Relaxed structures: Ia-3 Y2O3(110) on P42/nmc ZrO2(100)

1 cell of Y2O3(110) on 4 of ZrO2(100), with [1-1-1] along [021]; the film is strained by −1.7% and −3.9% in the plane and +2.5% along its normal. The learned potential PET-MAD placed the film on the substrate, for up to three pairs of terminations. DFT then relaxed up to 6 Å on each side of the interface, with the rest of the substrate held and the rest of the film rigid, and the same atoms of each slab alone.

The interface (148 O, 40 Y and 44 Zr atoms), relaxed in r2SCAN+rVV10:
232
Lattice="7.1917 5.2012 0 -7.1917 5.2012 0 0 0 51.2" pbc="T T F"
O -1.799 3.429 6.946
O 1.797 3.429 6.946
O -5.395 6.178 6.891
O -1.799 6.178 6.891
O 1.797 6.178 6.891
O 5.393 6.178 6.891
O -1.799 8.63 6.946
O 1.797 8.63 6.946
Zr 0 2.107 7.231
Zr -3.596 7.309 7.231
Zr 0 7.309 7.231
Zr 3.595 7.309 7.231
Zr -5.393 4.759 8.496
Zr -1.797 4.759 8.496
Zr 1.799 4.759 8.496
Zr 5.394 4.759 8.496
O 0.001 0.749 8.75
O -3.597 3.389 8.783
O -0.001 3.389 8.783
O 3.594 3.389 8.783
O -3.594 5.951 8.75
O 0.001 5.95 8.75
O 3.597 5.95 8.75
O -0.001 8.59 8.783
O -5.396 4.185 10.56
O -1.8 4.185 10.56
O 1.795 4.185 10.56
O 5.391 4.185 10.56
O -1.797 1.598 10.714
O 1.799 1.598 10.714
Zr 0.003 2.546 10.717
O -1.797 6.799 10.714
O 1.799 6.799 10.714
Zr -3.593 7.747 10.717
Zr 0.003 7.747 10.717
Zr 3.598 7.747 10.717
O 0 1.041 12.402
O -3.596 3.642 12.402
O 0 3.642 12.402
O 3.596 3.642 12.402
Zr -5.394 5.201 12.402
Zr -1.798 5.201 12.402
Zr 1.798 5.201 12.402
Zr 5.394 5.201 12.402
O -3.596 6.242 12.402
O 0 6.242 12.402
O 3.596 6.242 12.402
O 0 8.843 12.402
O -1.798 1.56 14.2
O 1.798 1.56 14.2
Zr -3.596 2.601 14.2
Zr 0 2.601 14.2
Zr 3.596 2.601 14.2
O -5.394 4.16 14.2
O -1.798 4.16 14.2
O 1.798 4.16 14.2
O 5.394 4.16 14.2
O -1.798 6.761 14.2
O 1.798 6.761 14.2
Zr 0 7.802 14.2
O 0 1.041 15.998
O -3.596 3.642 15.998
O 0 3.642 15.998
O 3.596 3.642 15.998
Zr -5.394 5.201 15.998
Zr -1.798 5.201 15.998
Zr 1.798 5.201 15.998
Zr 5.394 5.201 15.998
O -3.596 6.242 15.998
O 0 6.242 15.998
O 3.596 6.242 15.998
O 0 8.843 15.998
O -1.798 1.56 17.796
O 1.798 1.56 17.796
Zr -3.596 2.601 17.796
Zr 0 2.601 17.796
Zr 3.596 2.601 17.796
O -5.394 4.16 17.796
O -1.798 4.16 17.796
O 1.798 4.16 17.796
O 5.394 4.16 17.796
O -1.798 6.761 17.796
O 1.798 6.761 17.796
Zr 0 7.802 17.796
O 0 1.041 19.594
O -3.596 3.642 19.594
O 0 3.642 19.594
O 3.596 3.642 19.594
Zr -5.394 5.201 19.594
Zr -1.798 5.201 19.594
Zr 1.798 5.201 19.594
Zr 5.394 5.201 19.594
O -3.596 6.242 19.594
O 0 6.242 19.594
O 3.596 6.242 19.594
O 0 8.843 19.594
Zr -0.037 7.814 21.342
O 1.787 1.549 21.399
O -1.727 1.574 21.402
Zr 0.031 2.605 21.38
O 1.812 4.138 21.385
O -5.32 4.184 21.404
O -1.917 4.17 21.417
O 5.433 4.167 21.364
O -1.795 6.75 21.391
O 1.73 6.772 21.387
Zr -3.597 7.771 21.367
Zr 3.591 7.791 21.439
O 3.616 6.134 22.875
O -0.099 3.636 23.147
O 0.073 8.833 23.108
O 3.738 3.652 23.156
Zr 1.821 5.237 23.151
Zr 5.429 5.217 23.184
O -3.628 6.233 23.193
O -3.694 3.613 23.326
Zr -5.412 5.103 23.272
Zr -1.864 5.109 23.257
O -0.076 6.234 23.337
O 0.065 1.048 23.366
O 1.786 4.031 24.793
O -1.985 1.525 24.887
Zr 3.589 2.666 24.883
O 1.948 6.686 24.858
Zr 0 7.674 24.881
Zr -0.04 2.648 25.004
O -1.769 4.034 25.006
O -1.549 9.234 24.988
O 1.941 1.502 25.204
O -1.935 6.665 25.182
O 1.534 9.201 25.157
Zr -3.611 2.82 25.272
O 3.551 3.677 26.716
O 0.089 3.894 26.707
Y 1.823 5.257 26.693
Y 5.219 5.3 26.703
O -3.552 4.211 26.847
O -0.166 1.278 26.922
Y -5.472 5.312 26.949
O 0.145 6.873 26.933
Y -1.605 5.279 26.994
O 3.555 6.705 27.093
Y 0.226 2.739 28.598
O 5.536 4.318 28.686
O -5.096 6.638 28.741
O 1.546 9.057 28.655
Y -3.625 2.976 28.813
Y 3.614 3.031 28.837
O -2.095 6.602 28.847
O -1.622 3.858 28.939
O 1.748 4.365 28.911
Y -0.21 7.83 29.024
O 3.638 6.607 30.379
O -0.174 1.606 30.505
Y -5.621 5.304 30.473
O 0.144 6.321 30.629
Y -1.816 5.276 30.694
Y 5.396 5.262 30.744
O -3.767 4.205 30.786
O 3.755 3.737 30.973
Y 1.999 5.229 30.982
O -0.052 9.108 31.041
Y -3.402 2.669 32.365
O -1.497 3.917 32.524
O -5.295 6.242 32.488
O -2.023 6.69 32.472
Y -0.01 2.298 32.639
Y -0.008 7.571 32.636
O 1.48 3.918 32.754
O 5.276 6.236 32.788
O 2.005 6.688 32.802
Y 3.383 2.674 32.911
O 0.028 9.129 34.229
O -3.768 3.737 34.314
Y -2.011 5.226 34.284
O 3.738 4.21 34.491
Y -5.405 5.269 34.556
Y 1.787 5.271 34.557
O -0.166 6.33 34.625
O 0.149 1.602 34.798
Y 5.585 5.313 34.829
O -3.649 6.612 34.882
Y 0.19 7.867 36.202
O 1.57 3.853 36.311
O -1.702 4.302 36.326
O 2.095 6.624 36.359
Y -3.608 3.041 36.474
Y 3.581 2.967 36.476
O -5.515 4.3 36.625
O 5.071 6.622 36.591
O -1.596 9.048 36.641
Y -0.215 2.666 36.748
Y 1.587 5.319 38.121
O -3.569 6.61 38.068
O -0.17 6.803 38.154
O 0.143 1.126 38.325
Y -1.807 5.27 38.394
Y 5.382 5.266 38.395
O 3.429 4.21 38.466
O -3.446 3.737 38.634
O -0.048 3.93 38.719
Y -5.202 5.222 38.666
Y -3.399 7.849 40.041
O -2.021 1.506 40.126
O 1.91 6.263 40.143
O -1.489 9.115 40.178
Y 0.007 2.375 40.314
Y -0.011 7.499 40.296
O 1.478 9.121 40.437
O 2.008 1.47 40.489
O -1.91 6.211 40.494
Y 3.379 7.893 40.555
O 3.44 3.761 41.946
O 0.043 3.954 41.926
Y 5.211 5.239 41.926
O -3.458 4.198 42.202
Y 1.798 5.291 42.233
O -0.171 1.172 42.288
Y -5.431 5.287 42.341
O 3.568 6.615 42.548
O 0.156 6.856 42.462
Y -1.619 5.331 42.627
Y 0.278 2.775 43.811
O 2.114 1.555 43.862
O 5.53 4.298 43.906
Y -3.575 2.964 43.997
Y 3.587 3.079 44.036
O 1.645 8.96 44.105
O 1.774 4.368 44.232
O -2.029 6.723 44.249
O -1.623 3.656 44.315
Y -0.274 7.978 44.262

The strained slab of Ia-3 Y2O3(110) alone (60 O and 40 Y atoms), relaxed in r2SCAN+rVV10:
100
Lattice="7.1917 5.2012 0 -7.1917 5.2012 0 0 0 30.72" pbc="T T F"
O 0.071 3.988 6.516
O 3.488 3.753 6.587
O -0.147 0.952 6.718
O -3.458 4.462 6.691
Y 5.114 5.194 6.679
Y -5.395 5.226 6.929
Y 1.774 5.244 6.886
Y -1.531 5.288 7.103
O 0.191 6.773 7.101
O 3.617 6.549 7.165
Y 0.161 2.627 8.25
O -5.125 6.6 8.539
O 1.573 9.062 8.533
Y -3.586 2.979 8.614
O 5.489 4.301 8.582
Y 3.582 3.011 8.686
O -1.576 3.851 8.821
O 1.676 4.262 8.847
O -2.115 6.617 8.853
Y -0.212 7.834 8.969
O -0.172 1.613 10.345
O 3.626 6.626 10.266
Y -5.614 5.325 10.366
Y -1.799 5.253 10.618
Y 5.384 5.285 10.626
O 0.154 6.322 10.552
O -3.758 4.211 10.663
O 3.749 3.736 10.851
Y 2 5.22 10.877
O -0.037 9.142 10.948
Y -3.401 2.672 12.253
O -1.495 3.919 12.412
O -5.293 6.244 12.376
O -2.022 6.692 12.361
Y -0.008 2.301 12.527
Y -0.006 7.573 12.524
O 1.481 3.921 12.643
O 5.278 6.239 12.676
O 2.007 6.69 12.691
Y 3.385 2.676 12.799
O 0.03 9.131 14.118
O -3.766 3.739 14.202
Y -2.009 5.228 14.172
O 3.739 4.212 14.379
Y -5.403 5.272 14.445
Y 1.789 5.274 14.445
O -0.164 6.332 14.513
O 0.151 1.604 14.687
Y 5.587 5.316 14.718
O -3.648 6.615 14.771
Y 0.191 7.869 16.091
O 1.571 3.855 16.2
O -1.701 4.304 16.215
O 2.096 6.626 16.248
Y -3.607 3.043 16.362
Y 3.583 2.969 16.364
O -5.513 4.302 16.514
O 5.072 6.624 16.48
O -1.595 9.05 16.529
Y -0.213 2.669 16.637
Y 1.589 5.321 18.01
O -3.567 6.612 17.956
O -0.168 6.806 18.043
O 0.144 1.129 18.213
Y -1.806 5.272 18.282
Y 5.384 5.269 18.283
O 3.43 4.212 18.354
O -3.445 3.739 18.523
O -0.046 3.932 18.608
Y -5.201 5.224 18.555
Y -3.397 7.851 19.929
O -2.019 1.508 20.015
O 1.912 6.265 20.032
O -1.487 9.117 20.066
Y 0.009 2.377 20.202
Y -0.009 7.501 20.185
O 1.48 9.123 20.325
O 2.009 1.472 20.377
O -1.908 6.214 20.383
Y 3.38 7.896 20.443
O 3.442 3.763 21.834
O 0.045 3.956 21.814
Y 5.213 5.241 21.815
O -3.456 4.2 22.091
Y 1.8 5.293 22.121
O -0.169 1.174 22.177
Y -5.429 5.289 22.229
O 3.57 6.618 22.436
O 0.158 6.858 22.35
Y -1.617 5.333 22.516
Y 0.279 2.777 23.7
O 2.115 1.557 23.751
O 5.532 4.3 23.794
Y -3.573 2.967 23.886
Y 3.589 3.081 23.924
O 1.646 8.962 23.993
O 1.775 4.371 24.121
O -2.027 6.725 24.137
O -1.621 3.658 24.204
Y -0.273 7.98 24.151

The interface (148 O, 40 Y and 44 Zr atoms), relaxed in r2SCAN+rVV10:
232
Lattice="7.1917 5.2012 0 -7.1917 5.2012 0 0 0 51.2" pbc="T T F"
O -1.799 3.429 6.91
O 1.797 3.429 6.91
O -5.395 6.178 6.855
O -1.799 6.178 6.855
O 1.797 6.178 6.855
O 5.393 6.178 6.855
O -1.799 8.63 6.91
O 1.797 8.63 6.91
Zr 0 2.107 7.194
Zr -3.596 7.309 7.194
Zr 0 7.309 7.194
Zr 3.595 7.309 7.194
Zr -5.393 4.759 8.46
Zr -1.797 4.759 8.46
Zr 1.799 4.759 8.46
Zr 5.394 4.759 8.46
O 0.001 0.749 8.713
O -3.597 3.389 8.747
O -0.001 3.389 8.747
O 3.594 3.389 8.747
O -3.594 5.951 8.713
O 0.001 5.95 8.713
O 3.597 5.95 8.713
O -0.001 8.59 8.747
O -5.396 4.185 10.523
O -1.8 4.185 10.523
O 1.795 4.185 10.523
O 5.391 4.185 10.523
O -1.797 1.598 10.678
O 1.799 1.598 10.678
Zr 0.003 2.546 10.681
O -1.797 6.799 10.678
O 1.799 6.799 10.678
Zr -3.593 7.747 10.681
Zr 0.003 7.747 10.681
Zr 3.598 7.747 10.681
O 0 1.041 12.365
O -3.596 3.642 12.365
O 0 3.642 12.365
O 3.596 3.642 12.365
Zr -5.394 5.201 12.365
Zr -1.798 5.201 12.365
Zr 1.798 5.201 12.365
Zr 5.394 5.201 12.365
O -3.596 6.242 12.365
O 0 6.242 12.365
O 3.596 6.242 12.365
O 0 8.843 12.365
O -1.798 1.56 14.163
O 1.798 1.56 14.163
Zr -3.596 2.601 14.163
Zr 0 2.601 14.163
Zr 3.596 2.601 14.163
O -5.394 4.16 14.163
O -1.798 4.16 14.163
O 1.798 4.16 14.163
O 5.394 4.16 14.163
O -1.798 6.761 14.163
O 1.798 6.761 14.163
Zr 0 7.802 14.163
O 0 1.041 15.961
O -3.596 3.642 15.961
O 0 3.642 15.961
O 3.596 3.642 15.961
Zr -5.394 5.201 15.961
Zr -1.798 5.201 15.961
Zr 1.798 5.201 15.961
Zr 5.394 5.201 15.961
O -3.596 6.242 15.961
O 0 6.242 15.961
O 3.596 6.242 15.961
O 0 8.843 15.961
O -1.798 1.56 17.759
O 1.798 1.56 17.759
Zr -3.596 2.601 17.759
Zr 0 2.601 17.759
Zr 3.596 2.601 17.759
O -5.394 4.16 17.759
O -1.798 4.16 17.759
O 1.798 4.16 17.759
O 5.394 4.16 17.759
O -1.798 6.761 17.759
O 1.798 6.761 17.759
Zr 0 7.802 17.759
O 0 1.041 19.557
O -3.596 3.642 19.557
O 0 3.642 19.557
O 3.596 3.642 19.557
Zr -5.394 5.201 19.557
Zr -1.798 5.201 19.557
Zr 1.798 5.201 19.557
Zr 5.394 5.201 19.557
O -3.596 6.242 19.557
O 0 6.242 19.557
O 3.596 6.242 19.557
O 0 8.843 19.557
O -1.815 1.595 21.291
O 1.812 1.555 21.332
Zr 3.585 2.608 21.309
O -5.406 4.149 21.336
O 1.82 4.174 21.341
O -1.807 6.759 21.344
Zr 0.003 7.776 21.297
Zr 0.012 2.583 21.39
O -1.769 4.147 21.392
O 5.358 4.171 21.35
O 1.807 6.744 21.405
Zr 3.596 7.791 21.364
O -0.047 0.961 22.977
O 3.581 3.672 23.125
O -3.634 6.251 23.148
O -0.058 8.826 23.073
O 0.233 3.582 23.241
O -3.694 3.659 23.198
Zr 1.86 5.149 23.219
Zr 5.409 5.141 23.212
Zr -5.481 5.157 23.16
Zr -1.851 5.183 23.155
O -0.007 6.191 23.151
O 3.676 6.245 23.189
O 1.738 1.486 24.798
O -1.731 4.075 24.843
O -1.837 6.676 24.83
O 1.824 6.672 24.799
Zr -3.654 7.717 24.802
Zr 0.033 7.664 24.75
O -1.688 1.57 24.955
Zr -3.516 2.584 24.983
O 1.516 9.236 25.015
O 5.382 4.042 25.087
Zr 0.025 2.783 25.161
O 2.009 4.03 25.18
O -3.456 3.924 26.73
Y -5.24 5.336 26.675
Y -1.808 5.5 26.717
O 3.523 6.453 26.737
Y 5.436 5.475 26.838
O 0.028 6.946 26.753
O 0.156 1.346 26.941
O -0.179 3.989 26.902
O -3.646 6.913 26.861
Y 1.651 5.342 26.96
O 5.457 3.96 28.445
Y 3.398 7.883 28.529
O 1.997 3.734 28.63
O -5.604 4.194 28.564
Y 0.026 2.692 28.754
Y -0.02 7.791 28.815
O -1.918 1.601 28.851
O -1.672 6.232 28.947
O 1.772 6.496 29.048
Y -3.382 7.795 28.987
Y 5.618 5.252 30.399
O 0.337 1.311 30.548
O -3.484 3.619 30.54
O -0.192 4.082 30.507
Y 1.832 4.941 30.647
Y -5.39 4.883 30.694
O 3.837 4.051 30.819
O -3.895 6.5 30.77
O -0.107 8.815 30.85
Y -1.998 5.246 30.94
Y -0.183 2.598 32.315
O 5.253 6.31 32.346
O 1.857 6.501 32.261
O -1.626 6.783 32.522
Y -3.577 2.641 32.588
Y 3.616 2.643 32.589
O 1.663 3.702 32.657
O -5.214 4.175 32.83
O -1.821 3.984 32.914
Y 0.222 7.887 32.861
Y 2.018 5.239 34.234
O -3.794 6.426 34.343
O 0.126 1.674 34.358
O 3.923 3.996 34.391
Y -1.782 5.54 34.508
Y 5.412 5.614 34.506
O -0.293 9.195 34.623
O 0.232 6.42 34.672
O 3.505 6.873 34.657
Y -5.578 5.24 34.78
O -1.741 3.982 36.099
Y 3.416 2.691 36.153
O 1.658 4.175 36.186
Y 0.021 2.642 36.426
Y 0.019 7.84 36.426
O 1.971 8.901 36.357
O -1.935 6.783 36.498
Y -3.374 2.594 36.698
O 5.574 6.31 36.666
O 1.781 1.302 36.751
Y -1.574 5.242 38.072
O 3.725 3.614 38.195
O 0.331 6.49 38.231
O -0.195 9.263 38.179
Y -5.371 4.943 38.343
Y 1.819 4.872 38.346
O -0.087 3.608 38.495
O -3.358 4.06 38.509
O 3.308 6.492 38.461
Y 5.211 5.247 38.618
O -5.346 6.512 39.917
O -1.938 6.305 40.019
Y -0.187 7.79 39.996
O -1.623 1.581 40.206
Y 3.619 2.652 40.246
Y -3.58 2.624 40.257
O 1.66 8.893 40.316
Y 0.232 2.692 40.506
O 1.981 4.186 40.527
O 5.377 3.997 40.604
Y -5.173 5.198 41.908
O -3.264 3.986 42.019
O 3.39 6.421 42.05
O 0.134 6.837 42.028
Y -1.77 5.58 42.19
O 0.236 1.225 42.337
O -0.256 3.967 42.334
Y 5.396 5.544 42.265
O -3.686 6.874 42.291
Y 1.654 5.196 42.623
O 5.397 3.927 43.724
O -5.564 4.141 43.774
Y 3.349 7.86 43.778
Y 0.022 2.59 43.945
Y 0.043 7.811 43.992
O -1.915 1.825 44.186
O 1.957 3.533 44.164
Y -3.298 7.769 44.199
O -1.684 6.318 44.288
O 1.75 6.556 44.35

The strained slab of Ia-3 Y2O3(110) alone (60 O and 40 Y atoms), relaxed in r2SCAN+rVV10:
100
Lattice="7.1917 5.2012 0 -7.1917 5.2012 0 0 0 30.72" pbc="T T F"
O 3.421 6.227 6.524
O -3.35 4.094 6.595
Y -5.114 5.339 6.582
O 0.034 6.939 6.602
O 0.163 1.119 6.733
Y 5.378 5.544 6.839
Y -1.781 5.654 6.806
O -3.729 6.858 6.931
O -0.31 4.13 6.979
Y 1.524 5.344 7.035
Y 3.422 7.901 8.214
O 5.434 3.992 8.281
O -5.538 4.222 8.378
Y 0.053 2.652 8.495
O -1.927 1.569 8.628
O 1.978 3.744 8.55
Y 0.008 7.867 8.607
O -1.63 6.342 8.893
O 1.757 6.527 8.912
Y -3.4 7.817 8.912
O -3.473 3.584 10.339
O -0.204 4.044 10.342
Y 5.625 5.265 10.279
O 0.33 1.29 10.397
Y -5.371 4.872 10.539
Y 1.799 4.944 10.523
O 3.831 4.082 10.703
O -3.895 6.489 10.654
O -0.103 8.834 10.688
Y -1.988 5.221 10.795
O 1.858 6.501 12.112
Y -0.182 2.598 12.166
O 5.254 6.311 12.196
Y -3.576 2.642 12.438
Y 3.617 2.644 12.439
O -1.625 6.783 12.373
O 1.664 3.703 12.507
O -5.213 4.176 12.68
Y 0.223 7.887 12.711
O -1.82 3.985 12.765
Y 2.019 5.239 14.085
O 0.127 1.674 14.208
O 3.924 3.997 14.242
O -3.793 6.427 14.194
Y -1.781 5.541 14.358
Y 5.413 5.614 14.356
O 0.233 6.421 14.523
O 3.506 6.873 14.508
O -0.292 9.196 14.474
Y -5.577 5.24 14.631
Y 3.417 2.692 16.004
O -1.74 3.982 15.95
O 1.659 4.176 16.037
O 1.972 8.901 16.207
Y 0.022 2.643 16.276
O -1.934 6.783 16.348
Y 0.02 7.84 16.277
Y -3.373 2.594 16.549
O 5.575 6.311 16.517
O 1.782 1.302 16.602
Y -1.573 5.243 17.922
O 3.726 3.614 18.045
O -0.194 9.264 18.03
O 0.332 6.491 18.082
Y -5.37 4.944 18.194
Y 1.82 4.872 18.197
O -0.086 3.609 18.345
O 3.309 6.492 18.312
O -3.357 4.06 18.36
Y 5.212 5.248 18.468
O -5.345 6.513 19.768
Y -0.186 7.791 19.847
O -1.937 6.306 19.869
O -1.622 1.581 20.056
Y -3.579 2.625 20.107
Y 3.62 2.653 20.097
O 1.661 8.894 20.167
Y 0.233 2.693 20.357
O 1.982 4.187 20.378
O 5.378 3.998 20.455
Y -5.172 5.199 21.759
O -3.263 3.986 21.87
O 3.391 6.422 21.9
O 0.135 6.837 21.878
Y -1.769 5.581 22.041
Y 5.397 5.544 22.116
O -3.685 6.874 22.141
O 0.237 1.226 22.188
O -0.255 3.967 22.184
Y 1.655 5.196 22.473
O 5.398 3.927 23.575
O -5.563 4.142 23.624
Y 3.35 7.861 23.629
Y 0.023 2.591 23.796
Y 0.044 7.812 23.842
O -1.914 1.825 24.037
O 1.958 3.534 24.015
Y -3.297 7.769 24.05
O -1.683 6.319 24.139
O 1.751 6.556 24.2
